Relaxed structures: amorphous Zr59B25Ti16

A learned potential made each cell by melting and quenching, and DFT then relaxed it at 0 K.

A cell of the glass, with its volume free (B24Ti16Zr58), relaxed in r2SCAN:
98
Lattice="12.0718 0 0 0 12.0718 0 0 0 12.0718" pbc="T T T"
Zr 4.013 1.226 0.007
Zr 9.751 3.261 0.115
Zr 6.605 3.518 0.069
Zr 2.541 10.652 0.366
Zr 0.87 4.853 0.668
Zr 5.831 10.886 0.864
Zr 0.597 8.321 0.979
B 10.976 1.407 1.316
Zr 5.081 5.942 1.312
Zr 8.539 0.645 1.353
Zr 8.03 6.085 1.73
Ti 9.986 8.31 1.715
Zr 11.29 11.046 1.748
B 11.514 2.955 1.807
Zr 3.736 8.662 2.165
Zr 1.262 1.298 2.262
Zr 3.405 3.85 2.318
B 3.621 1.506 2.36
B 6.409 4.31 2.383
Zr 10.661 5.47 2.444
Zr 5.834 2.028 2.662
B 1.473 10.269 2.696
Ti 6.484 8.173 2.977
Zr 8.448 3.207 3.098
Zr 8.428 10.207 3.088
Zr 3.711 11.371 3.105
Zr 1.204 6.658 3.226
Ti 0.685 3.961 3.528
Ti 11.635 9.131 3.716
B 5.829 10.201 3.756
Zr 10.46 1.268 3.872
Zr 4.121 6.492 4.109
B 10.53 3.815 4.371
B 4.786 8.992 4.446
Zr 7.068 0.205 4.502
B 9.295 5.063 4.495
Zr 6.78 5.322 4.565
Zr 9.215 7.613 4.622
Zr 3.384 1.807 4.701
Zr 0.826 11.564 4.895
Zr 2.339 8.792 5.011
Ti 11.275 5.666 5.473
Ti 7.01 9.354 5.665
Zr 0.418 2.643 5.848
Ti 6.696 2.518 5.975
Zr 1.957 5.714 6.041
B 8.721 5.692 6
Ti 9.535 10.794 5.987
B 8.858 0.937 6.054
Zr 4.522 10.841 6.088
B 10.576 0.944 6.431
Zr 4.293 4.055 6.423
Zr 9.538 3.34 6.498
Zr 11.565 8.632 6.465
B 7.8 7.146 6.556
B 4.988 1.195 6.735
Zr 4.995 7.669 6.691
B 8.839 8.62 6.98
Ti 6.975 0.059 7.368
Zr 2.537 0.852 7.351
B 11.765 4.446 7.487
Zr 6.767 5.147 7.654
B 7.964 10.051 7.679
Ti 11.807 11.388 7.673
B 6.119 9.947 7.808
Zr 2.228 9.568 7.851
Zr 9.717 6.387 8.003
Ti 9.389 0.44 8.361
Ti 11.733 1.909 8.414
Zr 2.014 3.695 8.479
Zr 0.529 6.634 8.5
B 4.5 4.586 8.703
Ti 3.314 6.399 8.769
Zr 7.298 7.996 8.875
Zr 5.325 2.431 8.953
Zr 9.988 9.58 9.033
Zr 4.539 11.79 9.154
Zr 8.338 3.336 9.403
Zr 4.47 9.067 9.762
Ti 7.058 10.631 9.81
B 3.082 1.833 9.856
Zr 1.633 11.932 9.916
Zr 11.286 4.434 9.974
B 10.211 2.091 10.078
B 1.612 5.359 10.322
Ti 5.585 5.822 10.315
Zr 0.678 9.068 10.254
Zr 7.644 0.994 10.79
Ti 8.181 5.695 10.753
B 0.572 6.548 10.984
Zr 10.827 12.038 11.032
Zr 3.561 4.054 11.066
Zr 10.334 7.153 11.204
Zr 0.772 2.244 11.389
Zr 2.901 7.057 11.568
B 10.878 9.463 11.692
Zr 6.391 8.131 11.966
Zr 8.627 10.044 12.028

A cell of the glass, with its volume free (B26Ti16Zr60), relaxed in r2SCAN:
102
Lattice="12.2427 0 0 0 12.2427 0 0 0 12.2427" pbc="T T T"
B 0.937 9.438 0.072
Zr 8.734 10.029 0.13
B 5.72 1.429 0.184
Zr 11.409 7.768 0.244
B 4.11 5.605 0.422
B 4.639 7.277 0.537
Zr 2.113 7.004 0.656
B 6.282 10.193 0.898
B 11.778 9.976 0.961
Zr 5.462 3.447 1.255
Zr 7.058 7.804 1.44
Zr 1.549 11.653 1.376
Zr 7.697 1.074 1.56
Zr 9.397 6.003 1.591
Zr 10.161 3.011 1.81
B 0.299 3.271 1.785
Zr 10.63 11.784 2.045
Zr 4.861 0.066 2.079
B 0.01 1.599 2.283
Zr 2.396 2.418 2.296
Zr 4.508 9.085 2.28
Ti 10.002 8.899 2.598
Ti 0.192 5.493 2.668
Zr 4.431 5.935 2.71
Zr 0.841 9.192 2.702
Zr 7.514 10.506 3.033
B 6.511 2.278 3.325
B 11.009 1.393 3.435
Zr 7.199 4.606 3.464
Ti 0.617 0.066 4.026
Ti 4.665 3.322 4.057
B 11.38 10.288 4.111
Zr 8.687 1.548 4.15
Ti 12.202 3.003 4.323
B 5.401 10.471 4.328
Zr 8.018 7.525 4.431
Zr 2.221 7.153 4.48
Zr 3.033 10.527 4.507
Zr 9.817 4.795 4.685
Zr 11.313 7.625 4.719
Zr 5.646 0.596 4.89
Zr 2.815 1.381 4.994
B 0.175 5.394 4.962
Ti 10.767 0.051 5.208
Zr 5.127 8.236 5.172
B 6.812 10.181 5.347
Zr 9.426 9.849 5.605
Zr 2.307 4.301 5.675
Ti 5.284 5.416 5.85
B 7.704 5.446 6.027
B 4.407 2.794 6.241
Zr 0.421 10.282 6.195
Zr 6.98 3.046 6.289
B 6.904 6.89 6.588
B 3.328 6.51 6.684
Ti 5.039 10.792 6.701
Zr 7.83 12.081 6.725
Ti 9.83 2.23 6.778
Zr 0.524 1.708 6.99
B 8.928 4.569 7.021
Zr 0.772 6.87 7.146
Zr 11.431 4.508 7.178
Zr 9.335 6.985 7.183
B 3.089 2.245 7.256
Zr 2.844 8.966 7.323
Ti 2.647 12.055 7.341
Ti 7.195 9.18 7.382
Ti 5.038 1.165 7.903
Zr 4.012 4.392 8.168
Zr 5.156 7.435 8.166
Zr 10.676 12.193 8.348
B 8.854 3.491 8.407
B 2.811 6.626 8.35
Zr 10.99 9.161 8.459
Zr 7.024 5.183 8.552
B 9.468 5.042 8.713
B 6.516 11.367 8.701
Zr 7.77 1.482 9.176
Zr 4.189 10.943 9.406
Zr 1.977 2.134 9.544
Ti 8.473 10.567 9.523
Ti 10.884 2.939 9.557
Zr 11.155 6.372 9.648
Zr 1.292 5.054 9.694
Zr 1.304 11.4 9.842
Zr 1.363 8.275 10.006
B 11.848 0.975 10.214
Zr 5.262 2.929 10.532
Zr 3.806 6.551 10.519
Zr 8.687 7.324 10.564
Zr 6.194 8.872 10.85
Zr 8.562 3.94 11.13
Zr 11.355 10.807 11.065
Zr 6.378 11.824 11.26
Zr 9.594 0.947 11.423
B 7.159 1.899 11.61
Zr 6.323 5.761 11.633
Zr 3.345 0.936 11.857
Zr 3.413 9.757 11.953
Ti 2.58 4.006 12.122
Ti 0.4 1.765 12.159
Zr 11.759 4.634 12.165

A cell of the glass, with its volume free (B24Ti16Zr58), relaxed in r2SCAN:
98
Lattice="12.1061 0 0 0 12.1061 0 0 0 12.1061" pbc="T T T"
Ti 11.482 2.009 0.071
Zr 2.933 0.045 0.352
B 7.312 4.223 0.534
Zr 6.693 8.233 0.46
Zr 3.696 3.228 0.673
B 10.913 5.893 0.974
B 5.079 0.907 1.13
B 5.692 4.324 1.15
Zr 4.258 6.634 1.17
Zr 9.372 0.804 1.277
Zr 0.554 4.317 1.286
Zr 9.542 3.823 1.383
Zr 1.65 8.918 1.534
B 11.842 0.408 1.778
Ti 4.59 10.013 1.755
B 12.071 6.859 1.863
Ti 1.507 1.795 2.055
Zr 6.821 11.65 2.114
Zr 9.584 7.631 2.218
Zr 7.196 5.717 2.45
Zr 6.583 2.502 2.477
Zr 10.308 10.598 2.678
Zr 2.049 6.143 3.111
Zr 3.953 0.863 3.388
Ti 4.6 4.376 3.427
Zr 7.182 9.039 3.36
Zr 1.152 11.36 3.474
Zr 11.289 1.99 3.564
Zr 11.065 5.401 3.781
Zr 4.902 7.171 3.996
Zr 0.091 8.37 4.044
Ti 3.33 9.554 4.208
Zr 8.782 0.472 4.409
B 9.797 8.908 4.395
B 1.797 1.35 4.455
Zr 1.442 3.677 4.536
Zr 8.757 3.728 4.599
B 2.374 7.589 4.956
Zr 8.476 6.902 5.115
Zr 5.792 11.142 5.324
Ti 11.1 10.787 5.484
Zr 6.45 2.093 5.724
B 11.304 3.567 5.665
Ti 6.365 5.024 5.687
B 3.55 8.09 6.007
Ti 8.453 9.856 5.962
Zr 2.895 11.831 6.156
Zr 3.466 2.584 6.285
Zr 0.707 6.234 6.258
B 7.754 0.013 6.438
Zr 0.328 1.234 6.385
Zr 3.641 5.669 6.411
B 3.96 9.674 6.419
Zr 1.424 9.351 6.604
Ti 9.567 2.075 6.783
Zr 10.679 8.093 6.846
Zr 5.932 8.219 6.763
Ti 9.939 4.81 7.122
B 7.832 3.681 7.211
B 8.365 7.935 7.319
B 7.165 10.916 7.455
Ti 9.603 11.592 7.687
Zr 0.723 3.899 7.828
B 11.425 5.975 8.248
B 1.979 1.759 8.256
Ti 3.378 8.071 8.307
Zr 5.551 3.758 8.379
Zr 7.481 6.062 8.404
B 5.029 6.298 8.462
Zr 4.903 10.523 8.485
Zr 7.203 0.997 8.605
B 3.035 3.181 8.697
Zr 11.369 1.535 9.14
Zr 8.026 9.435 9.14
Zr 4.233 1.166 9.237
Ti 0.626 7.448 9.274
Zr 11.204 9.86 9.332
Zr 1.716 11.408 9.25
Ti 9.835 7.096 9.394
Zr 3.013 5.45 9.612
Zr 8.756 3.462 9.76
Ti 5.59 8.046 9.858
B 4.043 3.35 10.271
B 3.746 11.296 10.424
B 7.645 7.318 10.511
Zr 9.143 0.287 10.582
Zr 1.686 2.638 10.629
Zr 11.358 4.906 10.569
B 0.845 9.18 11.027
Zr 5.779 5.409 11.05
Zr 3.264 9.123 11.137
Zr 5.975 11.268 11.322
Zr 6.293 2.313 11.441
Ti 8.754 5.902 11.775
Zr 11.071 8.019 11.815
Zr 1.548 6.611 11.908
Zr 11.916 11.24 11.91
Zr 8.88 9.944 12.087

A cell of the glass, with its volume free (B26Ti16Zr60), relaxed in r2SCAN:
102
Lattice="12.1912 0 0 0 12.1912 0 0 0 12.1912" pbc="T T T"
Zr 0.513 2.706 0.007
Ti 0.729 10.89 0.028
B 9.11 1.813 0.051
B 5.143 4.005 0.35
Zr 0.086 5.699 0.291
Zr 7.042 5.817 0.392
Zr 4.682 8.042 0.421
Ti 5.324 1.025 0.838
Ti 3.236 2.989 1.056
Zr 10.956 0.923 1.306
B 2.233 6.567 1.307
Zr 9.482 3.696 1.702
B 1.963 4.842 1.659
Zr 3.317 10.377 1.668
Zr 10.109 6.821 1.959
Ti 8.017 1.151 2.077
Zr 9.775 10.639 2.059
Zr 1.725 0.705 2.194
Zr 4.265 5.72 2.283
B 2.825 7.897 2.329
Zr 7.745 8.369 2.288
Zr 6.263 10.876 2.256
Zr 0.22 9.035 2.437
Zr 6.003 3.293 2.59
Zr 0.201 3.277 2.95
Ti 0.854 6.232 3.189
Ti 4.233 0.996 3.432
B 10.142 8.765 3.542
Zr 7.607 5.497 3.572
Zr 5.121 8.297 3.719
Zr 2.838 3.66 3.948
B 8.185 3.041 3.964
B 11.286 7.545 4.117
Zr 9.919 1.327 4.208
Zr 0.08 12.018 4.223
Zr 2.291 9.74 4.37
Zr 10.384 4.684 4.549
Zr 8.49 10.561 4.5
B 1.862 1.478 4.573
B 2.594 12.125 4.601
Zr 6.771 1.045 4.734
B 5.108 2.798 4.825
B 0.647 7.993 4.764
B 0.765 4.741 4.942
B 6.798 3.517 4.994
Zr 2.754 6.716 5.027
Zr 5.077 5.249 5.213
Zr 9.151 7.44 5.294
Zr 11.253 9.584 5.586
Zr 4.695 10.949 5.655
Ti 3.506 1.734 6.104
Zr 12.18 2.578 6.147
Ti 12.07 6.459 6.185
Ti 6.981 9.004 6.266
Zr 8.862 2.754 6.545
Zr 7.353 5.513 6.779
B 9.034 9.962 6.759
Zr 1.646 11.725 6.836
Ti 4.555 8.014 6.91
Ti 7.525 11.87 6.938
Zr 2.128 4.404 7.035
Zr 1.623 8.774 7.141
Zr 5.929 2.788 7.216
Zr 10.531 0.05 7.265
B 3.583 10.14 7.728
B 2.639 6.683 7.788
Zr 10.209 4.89 7.933
Zr 9.993 7.998 8.09
B 3.713 2.847 8.172
Ti 5.758 10.04 8.342
Zr 4.644 0.273 8.473
B 10.746 2.35 8.452
Zr 4.736 5.283 8.608
Zr 1.652 1.622 8.907
Zr 6.837 7.527 8.942
B 2.426 5.603 9.135
Zr 8.745 10.425 9.159
Zr 7.978 1.324 9.313
Zr 12.039 10.06 9.281
B 2.826 3.852 9.357
Zr 0.528 7.028 9.379
Zr 0.381 4.085 9.579
Ti 7.486 4.726 9.63
Ti 2.471 10.77 9.588
Zr 3.623 7.998 9.663
Zr 11.08 0.556 10.32
Zr 4.702 2.617 10.399
Zr 9.894 3.391 10.68
B 5.467 6.402 10.697
Zr 9.805 6.442 10.743
B 2.381 2.995 10.825
B 6.248 0.917 10.938
B 5.616 4.704 11.005
Zr 5.332 10.855 11.135
Zr 3.153 5.332 11.454
Zr 7.704 8.685 11.502
B 3.15 9.861 11.544
Zr 2.816 0.515 11.641
Zr 10.744 9.106 11.792
Ti 7.146 2.878 11.907
Zr 8.123 11.846 11.933
Ti 1.641 8.287 12.118

A cell of the glass, with its volume free (B24Ti16Zr58), relaxed in r2SCAN:
98
Lattice="12.0926 0 0 0 12.0926 0 0 0 12.0926" pbc="T T T"
Zr 7.474 4.359 0.117
Zr 10.74 11.452 0.146
Zr 1.537 11.235 0.379
Zr 0.295 2.258 0.456
Ti 4.687 6.256 0.463
Zr 2.362 7.996 0.454
Ti 6.066 8.603 0.494
B 10.159 3.4 0.774
Zr 3.597 0.981 0.883
Zr 11.297 8.273 0.946
Ti 8.9 1.509 1.002
Zr 4.508 3.628 1.117
Zr 1.746 4.909 1.687
Zr 6.591 11.596 1.744
B 11.379 4.016 1.875
Zr 8.688 9.43 1.96
Zr 4.008 9.954 2.1
B 10.558 2.466 2.185
Ti 9.225 4.44 2.615
Zr 6.883 2.63 2.728
Zr 6.982 6.544 2.724
B 9.475 7.141 2.816
Zr 0.674 9.565 2.872
Zr 10.553 12.048 2.9
Zr 11.78 6.177 3.127
Zr 1.381 0.593 3.247
B 9.413 2.129 3.435
Zr 3.608 6.929 3.386
Ti 5.058 4.467 3.743
Zr 4.592 0.771 3.77
B 8.487 8.105 3.931
Zr 2.68 3.056 4.127
Zr 6.26 9.432 4.119
Zr 11.586 3.219 4.161
B 7.288 4.612 4.223
B 1.626 5.336 4.293
Zr 7.653 0.471 4.493
Ti 10.699 8.271 4.679
Zr 2.923 9.97 4.747
Ti 9.192 10.31 4.821
Zr 9.319 5.921 5.018
Ti 1.552 7.45 5.192
Ti 8.698 3.242 5.279
B 2.563 0.19 5.432
Zr 0.183 10.856 5.356
Ti 10.118 0.86 5.667
Ti 3.333 5.081 5.825
Zr 5.973 2.68 5.867
Zr 6.185 5.793 6.105
Ti 7.938 8.153 6.177
Zr 5.071 11.337 6.282
Zr 0.178 5.324 6.393
Zr 0.722 1.771 6.661
B 9.95 9.142 6.717
B 8.188 1.576 6.808
Zr 4.52 8.346 6.782
Zr 3.415 1.777 6.938
B 10.016 7.404 7.006
Ti 7.912 10.82 7.059
B 6.809 0.765 7.205
B 2.115 3.884 7.334
Zr 0.179 8.356 7.545
Zr 10.235 2.891 7.667
Zr 2.104 11.147 7.764
Zr 10.881 11.096 7.784
Ti 8.32 5.874 7.888
B 6.687 7.461 7.88
Zr 2.623 6.198 8.179
B 4.255 10.356 8.456
Zr 4.328 3.676 8.661
Zr 7.23 3.258 8.767
Zr 9.128 8.682 8.984
Zr 5.288 0.458 9.071
Zr 8.565 0.458 9.14
Zr 10.608 5.989 9.11
Zr 0.667 3.702 9.291
Zr 6.09 9.272 9.333
Ti 2.983 8.777 9.474
Zr 11.656 0.862 9.773
Zr 5.835 6.189 9.785
Zr 2.518 1.269 10.106
B 8.314 5.26 10.113
B 10.039 10.672 10.102
Ti 0.991 6.85 10.293
Zr 0.188 9.681 10.293
Zr 9.71 3.102 10.543
B 3.395 6.86 10.563
B 10.738 7.722 10.777
B 4.325 2.597 10.871
B 5.372 3.979 10.914
Zr 2.825 4.546 11.032
B 4.474 8.052 11.062
B 9.998 9.286 11.216
Zr 4.267 10.601 11.288
Zr 7.815 10.666 11.359
Zr 6.452 1.664 11.476
Zr 8.564 7.18 11.794
Zr 11.246 5.372 11.997

A cell of the glass, with its volume free (B26Ti16Zr60), relaxed in r2SCAN:
102
Lattice="12.2053 0 0 0 12.2053 0 0 0 12.2053" pbc="T T T"
B 10.44 6.671 0.004
Zr 8.303 4.987 0.112
Zr 6.304 11.196 0.247
Zr 2.349 4.619 0.697
Ti 1.156 9.543 0.697
Ti 11.845 11.848 0.655
Ti 5.817 7.253 1.336
Zr 0.473 2.258 1.352
B 10.366 1.076 1.536
B 10.066 5.957 1.539
Zr 4.785 1.106 1.609
Zr 0.333 6.305 1.721
Zr 10.699 8.499 1.772
Zr 7.923 1.11 1.89
Zr 4.071 9.646 1.86
Zr 2.034 11.882 2.322
Zr 9.93 3.554 2.434
Zr 6.342 3.674 2.37
Zr 9.531 10.956 2.419
Zr 7.226 9.339 2.585
B 12.102 10.608 2.695
Zr 3.322 6.21 2.803
Zr 8.049 6.384 2.962
Ti 3.342 3.098 3.09
Zr 1.455 8.78 3.295
B 9.259 8.549 3.688
B 3.957 0.313 3.816
Zr 11.192 0.618 3.759
Ti 5.965 11.635 3.789
Zr 0.774 4.093 3.99
B 1.17 6.536 4.167
Zr 10.896 6.627 4.227
Zr 5.325 7.892 4.2
B 0.686 10.981 4.276
Ti 5.311 5.055 4.556
Ti 10.965 9.66 4.574
Ti 5.107 2.197 4.777
Zr 1.952 1.147 4.886
Zr 8.029 1.832 5
Zr 3.117 10.419 5.04
Zr 8.587 10.951 5.21
Ti 2.989 7.085 5.532
Zr 10.661 3.119 5.702
Ti 7.874 4.762 5.732
B 0.865 5.908 5.708
Zr 8.202 7.759 5.753
B 9.887 0.7 5.948
Zr 0.725 8.482 6.239
Zr 3.107 4.08 6.273
Zr 5.233 0.085 6.543
B 5.584 3.835 6.492
Zr 5.842 9.553 6.495
B 0.436 4.488 6.567
Zr 11.848 11.516 6.59
B 3.251 1.636 6.772
B 4.709 2.444 7.039
Ti 10.784 6.016 6.978
Zr 5.502 6.197 7.169
Zr 0.841 2.09 7.384
B 8.274 6.209 7.699
Zr 10.303 8.907 7.746
Zr 2.447 11.621 7.801
Zr 1.631 6.221 7.948
Zr 6.891 2.228 7.971
Ti 9.159 4.102 7.994
Zr 8.194 11.061 8.149
B 4.932 3.772 8.191
Zr 9.917 1.354 8.285
Zr 3.817 8.337 8.566
B 11.824 7.312 8.759
Zr 7.128 8.148 8.944
Zr 11.867 4.113 9.043
Zr 3.872 1.575 9.134
Zr 1.219 9.262 9.36
Zr 5.315 11.028 9.376
Zr 6.907 4.932 9.492
Zr 11.324 11.372 9.612
Zr 3.277 4.933 9.707
B 8.362 2.794 9.842
Zr 9.736 6.408 9.788
B 5.064 3.46 9.946
B 9.044 9.461 9.912
B 5.218 6.79 10.042
Ti 7.597 0.487 10.191
B 9.498 4.026 10.253
B 7.458 10.143 10.425
Zr 0.845 1.574 10.494
Zr 0.626 6.374 10.84
B 1.174 3.866 11.032
Zr 11.178 8.814 11.019
B 6.649 6.754 11.104
B 4.924 0.56 11.229
Ti 5.481 8.777 11.235
Zr 3.015 11.307 11.382
Zr 6.542 2.372 11.538
Zr 10.016 2.014 11.556
Ti 3.447 2.443 11.64
Zr 9.275 11.165 11.775
Zr 3.113 7.538 11.858
Ti 11.223 4.473 12.006
Zr 5.147 4.978 11.996
Zr 8.32 8.22 12.023
